Relaxed surfaces of SrLa2Si2S2 (R-3m)

Miller indices refer to the conventional cell with roughly a = 4.1 Å, c = 67.5 Å. A slab's termination, or an adsorbate's site, needn't be the most stable one. Unless it was free, the lattice is the bulk crystal's, which may come from another functional.

A (0 1 -1 14) slab (16 La, 16 S, 16 Si and 8 Sr atoms), relaxed in PBEsol:
56
Lattice="4.1177 0 0 0 27.9661 0 0 0 25.3022" pbc="T T F"
Si 0 3.24 8.03
Si 2.059 21.512 8.057
S 0 7.529 8.204
Sr 2.059 9.723 8.245
S 0 11.839 8.179
La 2.059 5.414 8.334
Sr 2.059 13.987 8.29
S 0 16.11 8.346
La 0 23.704 8.395
S 2.059 25.785 8.359
Si 0 20.503 8.649
Si 2.059 2.245 8.66
La 2.059 18.223 8.654
La 0 27.926 8.677
Si 2.059 1.042 10.796
Si 0 19.312 10.787
La 0 3.288 11.154
S 2.059 5.467 11.172
Sr 0 7.601 11.179
S 2.059 9.724 11.153
Sr 0 11.867 11.152
S 2.059 13.977 11.183
La 2.059 21.566 11.175
S 0 23.709 11.189
La 0 16.153 11.36
La 2.059 25.87 11.377
Si 0 0.221 11.677
Si 2.059 18.471 11.653
Si 2.059 17.135 13.625
Si 0 26.851 13.65
La 2.059 1.203 13.943
La 0 19.452 13.925
S 0 3.379 14.119
S 0 7.632 14.149
Sr 2.059 9.755 14.123
S 0 11.889 14.131
La 2.059 14.068 14.148
S 2.059 21.613 14.113
La 0 23.756 14.127
Sr 2.059 5.49 14.151
Si 0 16.314 14.506
Si 2.059 26.01 14.515
Si 0 15.111 16.642
La 2.059 17.396 16.625
La 0 27.1 16.648
Si 2.059 24.819 16.653
S 0 19.537 16.943
La 2.059 21.618 16.907
S 2.059 1.247 16.956
Sr 0 3.369 17.012
La 0 11.942 16.969
S 2.059 5.518 17.123
Sr 0 7.633 17.057
S 2.059 9.827 17.098
Si 0 23.81 17.245
Si 2.059 14.116 17.272

A (0 1 -1 11) slab (16 La, 16 S, 16 Si and 8 Sr atoms), relaxed in PBEsol with the first 22 atoms held:
56
Lattice="4.1177 0 0 2.0588 26.0025 0 0 0 27.009" pbc="T T F"
Si 4.118 5.394 11.202
La 2.059 7.73 11.186
La 4.118 2.349 12.181
Si 2.059 4.681 12.162
S 2.059 0.192 12.301
Sr 2.059 24.083 12.448
S 4.118 21.969 12.593
Sr 2.059 19.855 12.739
S 4.118 17.743 12.885
Si 4.118 13.254 13.024
La 2.059 15.586 13.006
La 4.118 10.205 14.001
Si 2.059 12.541 13.985
S 2.059 8.071 14.135
Si 2.059 3.6 14.284
La 4.118 5.937 14.268
Si 4.118 2.888 15.245
La 2.059 0.556 15.263
S 2.059 24.401 15.384
Sr 4.118 22.289 15.53
S 2.059 20.175 15.676
Sr 4.118 18.061 15.821
Si 2.059 15.964 7.907
S 2.059 11.529 7.966
La 4.118 13.708 8.012
Si 2.059 7.24 8.127
La 4.118 9.478 8.239
Si 4.118 6.338 8.906
S 4.118 1.974 9.185
La 2.059 4.074 9.201
Sr 4.118 25.884 9.388
S 2.059 23.798 9.483
Sr 4.118 21.694 9.671
La 4.118 17.412 9.836
S 2.059 19.581 9.815
Si 2.059 15.086 10.003
Si 4.118 14.304 10.92
S 4.118 9.819 11.034
La 2.059 11.951 10.965
La 4.118 13.843 16.049
S 2.059 15.986 15.995
Si 2.059 11.505 16.096
Si 4.118 10.713 16.998
La 2.059 4.188 17.244
S 4.118 6.275 17.217
La 2.059 8.411 17.157
Si 4.118 1.897 17.538
La 2.059 24.766 18.213
Si 2.059 0.974 18.314
S 4.118 22.667 18.48
Sr 2.059 20.468 18.584
S 4.118 18.397 18.811
Sr 2.059 16.277 18.89
La 2.059 12.056 19.024
Si 4.118 9.811 19.087
S 4.118 14.186 19.053

A (01-18) slab (16 La, 16 S, 16 Si and 8 Sr atoms), relaxed in PBEsol:
56
Lattice="4.1177 0 0 0 24.4048 0 0 0 28.5489" pbc="T T F"
Si 0 9.581 7.948
La 2.059 7.36 8.278
S 0 5.252 8.493
Si 0 17.629 8.793
Sr 2.059 3.182 8.903
La 2.059 15.411 9.128
S 0 1.125 9.264
S 0 13.328 9.389
La 2.059 11.203 9.682
Sr 2.059 23.478 9.745
Si 0 8.936 10.132
S 0 21.412 10.171
La 2.059 19.284 10.503
Si 0 17.012 10.984
Si 2.059 8.256 11.121
La 0 5.937 11.43
S 2.059 3.815 11.742
Si 2.059 16.315 11.97
Sr 0 1.754 12.174
La 0 13.979 12.281
S 2.059 11.857 12.583
S 2.059 24.1 12.612
Sr 0 22.019 13.033
La 0 9.793 13.079
Si 2.059 7.475 13.346
S 2.059 19.927 13.452
La 0 17.843 13.926
Si 2.059 15.527 14.192
Si 0 6.882 14.357
La 2.059 4.566 14.622
S 0 2.482 15.097
Si 0 14.934 15.203
Sr 2.059 0.39 15.515
La 2.059 12.616 15.469
S 0 22.713 15.937
S 0 10.552 15.965
La 2.059 8.43 16.268
Sr 2.059 20.655 16.374
Si 0 6.094 16.578
S 0 18.594 16.807
La 2.059 16.472 17.119
Si 0 14.153 17.428
Si 2.059 5.397 17.565
La 0 3.125 18.046
S 2.059 0.997 18.378
Si 2.059 13.473 18.417
Sr 0 23.336 18.804
La 0 11.206 18.866
S 2.059 9.081 19.16
S 2.059 21.284 19.285
La 0 6.998 19.421
Sr 0 19.227 19.646
Si 2.059 4.78 19.756
S 2.059 17.156 20.056
La 0 15.049 20.271
Si 2.059 12.828 20.601

A (01-15) slab (24 La, 24 S, 24 Si and 12 Sr atoms), relaxed in PBEsol:
84
Lattice="8.2354 0 0 2.0588 23.2484 0 0 0 25.9826" pbc="T T F"
S 6.178 9.049 7.771
Si 2.062 1.449 8.355
Si 6.173 1.457 8.354
Sr 4.264 7.235 8.529
Sr 8.092 7.241 8.551
Si 4.124 16.672 8.679
Si 8.228 16.672 8.679
La 2.057 22.562 8.958
La 6.178 22.559 8.952
S 2.061 5.423 9.173
S 6.176 5.311 9.3
La 2.058 14.54 9.273
La 6.175 14.526 9.287
S 4.118 20.549 9.514
S 8.234 20.55 9.516
La 8.25 3.302 9.834
La 4.103 3.308 9.854
S 4.089 12.507 9.853
S 8.262 12.51 9.851
Sr 6.179 10.441 10.242
La 2.059 18.521 10.169
La 6.176 18.521 10.174
Si 2.058 1.15 10.612
Si 6.177 1.16 10.61
Sr 2.052 10.584 10.633
Si 4.117 16.354 10.937
Si 8.235 16.356 10.938
S 4.076 8.47 11.177
S 8.275 8.471 11.191
Si 4.119 0.597 11.67
Si 8.234 0.598 11.67
Sr 2.07 6.438 11.956
Sr 6.161 6.451 12.009
Si 2.059 15.798 11.994
Si 6.176 15.805 11.994
La 4.116 21.578 12.284
La 8.237 21.578 12.284
S 8.235 4.419 12.63
La 4.133 13.545 12.617
La 8.22 13.546 12.617
S 4.117 4.434 12.685
S 2.059 19.602 12.991
S 6.177 19.602 12.991
S 6.177 11.522 13.298
La 2.074 2.409 13.366
La 6.161 2.411 13.366
S 2.06 11.536 13.353
La 4.116 17.626 13.698
La 8.237 17.626 13.699
Si 4.118 0.15 13.988
Si 8.236 0.157 13.989
Sr 4.133 9.504 13.974
Sr 8.224 9.517 14.026
Si 2.06 15.358 14.313
Si 6.175 15.359 14.313
S 2.019 7.485 14.792
S 6.218 7.486 14.806
Si 4.118 22.848 15.045
Si 8.236 22.849 15.045
Sr 8.242 5.371 15.35
Si 4.117 14.795 15.373
Si 8.236 14.805 15.371
Sr 4.115 5.514 15.741
La 2.059 20.683 15.814
La 6.177 20.683 15.809
S 2.033 3.445 16.131
S 6.205 3.448 16.129
La 6.191 12.647 16.128
La 2.044 12.654 16.149
S 4.119 18.654 16.467
S 8.235 18.654 16.469
La 4.119 1.429 16.696
La 8.236 1.415 16.709
S 4.119 10.644 16.683
S 8.234 10.532 16.809
La 2.06 16.641 17.024
La 6.175 16.645 17.03
Si 4.125 22.532 17.304
Si 8.229 22.532 17.304
Sr 2.203 8.715 17.431
Sr 6.03 8.72 17.453
Si 4.121 14.498 17.629
Si 8.232 14.506 17.628
S 4.116 6.906 18.212
